Relaxed structures from a DFT study of the gas-phase ligand exchange MoO2I2 + SiH3N(CH3)2 → MoO2(N(CH3)2)I + SiH3I

They can include metastable forms and fragments. Learned potentials proposed many of the starting structures.

A free molecule (2 C, 6 H, 1 I, 1 Mo, 1 N and 2 O atoms, singlet), relaxed in ωB97X-D3(BJ):
13
pbc="F F F"
Mo 0.953 0.997 1.08
C 0.067 -0.026 -1.539
H 0.783 0.757 -1.826
H 0.4 -0.987 -1.968
H -0.919 0.228 -1.964
N -0.026 -0.125 -0.089
C -0.904 -1.186 0.389
H -0.582 -2.16 -0.017
H -0.885 -1.236 1.486
H -1.941 -0.992 0.064
I -0.565 3.064 1.563
O 2.359 1.492 0.315
O 1.261 0.174 2.506

The reactants' complex (2 C, 9 H, 2 I, 1 Mo, 1 N, 2 O and 1 Si atoms, singlet), relaxed in ωB97X-D3(BJ):
18
pbc="F F F"
Mo -0.6 1.256 -1.448
I -1.898 2.747 -3.177
I -2.971 0.329 -0.606
O 0.419 0.414 -2.467
O 0.244 2.41 -0.591
C 1.626 0.035 0.261
H 2.078 -0.018 -0.738
H 1.791 1.04 0.669
H 2.102 -0.709 0.919
N 0.163 -0.235 0.157
C -0.024 -1.642 -0.272
H 0.405 -2.331 0.475
H -1.093 -1.857 -0.391
H 0.483 -1.796 -1.235
Si -0.58 0.049 1.78
H -0.97 1.465 1.903
H 0.509 -0.258 2.745
H -1.683 -0.899 2.015
